Relaxed structures: Ti10PtSb5

One point defect at a time was put into Ti10PtSb5: Ti vacancy (15-fold site); Ti-on-Sb antisite (next to 2 Pt and 8 Ti). The perfect cell has 32 atoms. Its lattice was held, and the atoms relaxed.

Ti10PtSb5 (I422), relaxed in r2SCAN:
{"group": "I422", "cell": {"a": 10.478, "c": 5.289}, "sites": [["Pt", "2a", 0, 0, 0], ["Sb", "2b", 0, 0, 0.5], ["Sb", "8j", 0.1634, 0.3366, 0.75], ["Ti", "4c", 0, 0.5, 0], ["Ti", "16k", 0.0764, 0.2233, 0.2479]]}

Ti10PtSb5 (I422), relaxed in PBEsol:
{"group": "I422", "cell": {"a": 10.404, "c": 5.229}, "sites": [["Pt", "2a", 0, 0, 0], ["Sb", "2b", 0, 0, 0.5], ["Sb", "8j", 0.1637, 0.3363, 0.75], ["Ti", "4c", 0, 0.5, 0], ["Ti", "16k", 0.0762, 0.2231, 0.2482]]}

A neutral Ti vacancy (15-fold site) in Ti10PtSb5 (I422), 32-atom cell, relaxed in r2SCAN:
31
Lattice="-5.2392 5.2392 2.6445 5.2392 5.2392 2.6445 0 0 -10.5781" pbc="T T T"
Sb 0.068 0.143 -8.007
Ti -2.887 4.388 -6.652
Ti 2.903 6.03 -6.667
Sb 1.708 3.532 -6.571
Sb -1.784 6.956 -6.595
Ti -0.81 2.33 -6.525
Ti -0.033 5.248 -5.295
Pt 0.001 10.371 -5.322
Ti 0.785 2.334 -3.961
Sb -1.731 3.519 -3.957
Ti 2.941 4.443 -3.966
Sb 1.705 6.931 -3.975
Ti -2.888 6.038 -3.912
Ti -0.801 8.149 -3.948
Ti -0.037 5.251 -2.648
Sb 1.711 3.539 -1.362
Ti -0.775 2.3 -1.276
Ti -2.871 4.429 -1.324
Ti 2.896 6.04 -1.328
Sb -1.732 6.96 -1.317
Ti 0.77 8.174 -1.33
Ti 0.002 5.313 -0.006
Pt -0.017 10.457 -0.01
Sb -1.606 3.51 1.329
Ti 2.869 4.445 1.325
Ti -2.944 6.027 1.347
Sb 1.734 6.968 1.312
Ti -0.811 8.106 1.32
Sb -0.005 10.449 2.627
Ti 0.016 5.321 2.675
Ti 0.822 8.095 3.95

A neutral Ti vacancy (15-fold site) in Ti10PtSb5 (I422), 32-atom cell, relaxed in PBEsol:
31
Lattice="-5.2022 5.2022 2.6145 5.2022 5.2022 2.6145 0 0 -10.4581" pbc="T T T"
Sb 0.072 0.161 -7.915
Ti -2.868 4.358 -6.579
Ti 2.874 5.978 -6.587
Sb 1.692 3.499 -6.505
Sb -1.788 6.912 -6.516
Ti -0.814 2.312 -6.437
Pt 0.008 10.316 -5.26
Ti -0.036 5.209 -5.24
Ti 0.78 2.314 -3.919
Sb -1.719 3.488 -3.906
Ti 2.925 4.418 -3.929
Ti -2.861 5.993 -3.863
Sb 1.687 6.885 -3.932
Ti -0.798 8.103 -3.903
Ti -0.034 5.209 -2.613
Ti -0.769 2.277 -1.267
Sb 1.704 3.506 -1.345
Ti -2.844 4.399 -1.299
Ti 2.878 5.994 -1.315
Sb -1.719 6.919 -1.303
Ti 0.765 8.122 -1.321
Ti -0.003 5.269 -0.007
Pt -0.009 10.38 -0.015
Sb -1.591 3.465 1.32
Ti 2.858 4.414 1.308
Ti -2.909 5.974 1.324
Sb 1.721 6.92 1.295
Ti -0.805 8.055 1.306
Ti 0.004 5.285 2.648
Sb 0 10.377 2.595
Ti 0.809 8.041 3.906

A neutral Ti-on-Sb antisite (next to 2 Pt and 8 Ti) in Ti10PtSb5 (I422), 32-atom cell, relaxed in r2SCAN:
32
Lattice="-5.2392 5.2392 2.6445 5.2392 5.2392 2.6445 0 0 -10.5781" pbc="T T T"
Pt 0.001 0.001 -10.47
Ti 0.797 2.33 -9.202
Ti -0.806 2.311 -6.674
Sb 1.694 3.544 -6.606
Ti -2.914 4.449 -6.553
Ti 2.924 6.055 -6.563
Sb -1.699 6.973 -6.627
Ti -5.237 5.239 -5.289
Ti -0.029 5.239 -5.289
Ti 0.805 2.298 -4.022
Sb -1.699 3.506 -3.951
Ti 2.924 4.424 -4.015
Ti -2.914 6.03 -4.025
Sb 1.694 6.935 -3.972
Ti -0.806 8.167 -3.904
Pt -5.238 5.238 -2.752
Ti -0.002 5.23 -2.645
Ti -2.932 4.429 -1.362
Ti 2.924 6.024 -1.368
Ti 0.797 8.149 -1.376
Ti -0.796 2.323 -1.286
Sb 1.717 3.523 -1.332
Sb -1.713 6.921 -1.304
Ti 0.03 5.239 0
Sb 5.236 5.239 0
Sb -1.713 3.558 1.304
Sb 1.717 6.955 1.332
Ti -0.796 8.155 1.286
Ti 2.924 4.455 1.368
Ti -2.932 6.05 1.362
Ti -0.002 5.248 2.645
Ti 0.805 8.18 4.022

A neutral Ti-on-Sb antisite (next to 2 Pt and 8 Ti) in Ti10PtSb5 (I422), 32-atom cell, relaxed in PBEsol:
32
Lattice="-5.2022 5.2022 2.6145 5.2022 5.2022 2.6145 0 0 -10.4581" pbc="T T T"
Ti 0.791 2.313 -9.102
Pt -5.2 5.203 -7.741
Ti -0.802 2.295 -6.592
Sb -1.691 6.926 -6.553
Sb 1.684 3.516 -6.532
Ti -2.893 4.415 -6.485
Ti 2.903 6.011 -6.493
Ti -5.2 5.202 -5.229
Ti -0.029 5.202 -5.229
Ti 0.796 2.282 -3.975
Ti 2.903 4.393 -3.965
Ti -2.893 5.989 -3.973
Sb -1.691 3.479 -3.905
Sb 1.684 6.888 -3.926
Ti -0.802 8.109 -3.866
Pt -5.2 5.202 -2.717
Ti -0.002 5.19 -2.612
Ti 2.906 5.979 -1.354
Ti 0.791 8.091 -1.356
Ti -0.786 2.303 -1.27
Sb 1.71 3.494 -1.314
Ti -2.914 4.402 -1.346
Sb -1.704 6.877 -1.289
Ti 0.028 5.202 0
Sb 5.199 5.202 0
Sb -1.704 3.528 1.289
Ti -2.914 6.003 1.346
Sb 1.71 6.91 1.314
Ti -0.786 8.102 1.27
Ti 2.906 4.425 1.354
Ti -0.002 5.214 2.612
Ti 0.796 8.123 3.975
